Relaxed structures from a DFT study of AlI adsorbed on Al/Ir-terminated IrAl(110)

They can include metastable forms and reference structures, such as a clean host or a free molecule. Learned potentials proposed many of the starting structures, and made any amorphous part.

A slab (Al33IIr32), relaxed in rev-vdW-DF2 with the first 32 atoms held:
66
Lattice="10.4141 0 0 -3.4714 9.8185 0 0 0 25" pbc="T T F"
Ir 0.868 1.227 6
Al 3.471 1.227 6
Ir 6.075 1.227 6
Al 8.678 1.227 6
Al 0 3.682 6
Ir 2.603 3.682 6
Al 5.207 3.682 6
Ir 7.81 3.682 6
Ir -0.868 6.136 6
Al 1.736 6.136 6
Ir 4.339 6.136 6
Al 6.943 6.136 6
Al -1.736 8.591 6
Ir 0.868 8.591 6
Al 3.471 8.591 6
Ir 6.075 8.591 6
Al 0 0 8.126
Ir 2.603 0 8.126
Al 5.207 0 8.126
Ir 7.81 0 8.126
Ir -0.868 2.455 8.126
Al 1.736 2.455 8.126
Ir 4.339 2.455 8.126
Al 6.943 2.455 8.126
Al -1.736 4.909 8.126
Ir 0.868 4.909 8.126
Al 3.471 4.909 8.126
Ir 6.075 4.909 8.126
Ir -2.603 7.364 8.126
Al 0 7.364 8.126
Ir 2.603 7.364 8.126
Al 5.207 7.364 8.126
Ir 0.888 1.218 10.211
Ir 6.071 1.229 10.197
Ir 2.606 3.679 10.197
Ir 7.808 3.685 10.197
Ir -0.886 6.145 10.21
Ir 4.343 6.135 10.197
Ir 0.852 8.606 10.211
Ir 6.089 8.576 10.21
Al 3.481 1.24 10.276
Al 8.675 1.23 10.274
Al 0 3.682 10.264
Al 5.207 3.682 10.274
Al 1.739 6.134 10.275
Al 6.934 6.123 10.274
Al -1.736 8.591 10.305
Al 3.471 8.591 10.264
Ir -0.87 2.482 12.271
Ir 4.344 2.461 12.285
Ir 0.871 4.881 12.271
Ir 6.073 4.906 12.284
Ir 2.63 7.37 12.271
Ir 4.312 9.812 12.271
Al 10.349 0.044 12.43
Al 0.064 7.317 12.429
Ir -2.601 7.368 12.364
Ir -0.873 9.812 12.368
Al 6.951 2.45 12.523
Al 3.465 4.915 12.523
Al 1.737 2.44 12.551
Al -1.736 4.923 12.553
Al 5.221 7.368 12.553
Al 1.722 9.814 12.551
Al -1.737 8.587 14.305
I -1.747 8.569 16.783

A slab (Al33IIr32), relaxed in rev-vdW-DF2 with the first 32 atoms held:
66
Lattice="10.4141 0 0 -3.4714 9.8185 0 0 0 25" pbc="T T F"
Ir 0.868 1.227 6
Al 3.471 1.227 6
Ir 6.075 1.227 6
Al 8.678 1.227 6
Al 0 3.682 6
Ir 2.603 3.682 6
Al 5.207 3.682 6
Ir 7.81 3.682 6
Ir -0.868 6.136 6
Al 1.736 6.136 6
Ir 4.339 6.136 6
Al 6.943 6.136 6
Al -1.736 8.591 6
Ir 0.868 8.591 6
Al 3.471 8.591 6
Ir 6.075 8.591 6
Al 0 0 8.126
Ir 2.603 0 8.126
Al 5.207 0 8.126
Ir 7.81 0 8.126
Ir -0.868 2.455 8.126
Al 1.736 2.455 8.126
Ir 4.339 2.455 8.126
Al 6.943 2.455 8.126
Al -1.736 4.909 8.126
Ir 0.868 4.909 8.126
Al 3.471 4.909 8.126
Ir 6.075 4.909 8.126
Ir -2.603 7.364 8.126
Al 0 7.364 8.126
Ir 2.603 7.364 8.126
Al 5.207 7.364 8.126
Ir 0.841 1.249 10.22
Ir 6.102 1.202 10.227
Ir 2.607 3.683 10.196
Ir 7.84 3.663 10.219
Ir -0.867 6.14 10.196
Ir 4.337 6.138 10.192
Ir 0.87 8.589 10.192
Ir 6.043 8.608 10.227
Al 3.466 1.228 10.265
Al 8.673 1.219 10.306
Al 0.023 3.713 10.269
Al 5.206 3.684 10.273
Al 1.733 6.132 10.261
Al 6.946 6.131 10.265
Al -1.733 8.591 10.273
Al 3.461 8.576 10.281
Ir 2.612 0.006 12.273
Ir 4.327 2.447 12.274
Ir 0.889 4.939 12.287
Ir 6.08 4.918 12.273
Ir 2.579 7.328 12.273
Ir 7.809 7.349 12.274
Ir -0.854 2.475 12.356
Al 6.88 2.506 12.422
Al -3.401 9.776 12.422
Ir 4.319 9.789 12.425
Al 1.762 2.477 12.518
Al -1.723 4.941 12.519
Al 5.207 7.307 12.469
Al 1.683 9.799 12.469
Al 3.483 4.894 12.555
Al -0.017 7.369 12.555
Al 8.875 1.501 14.354
I 4.002 9.34 15.284
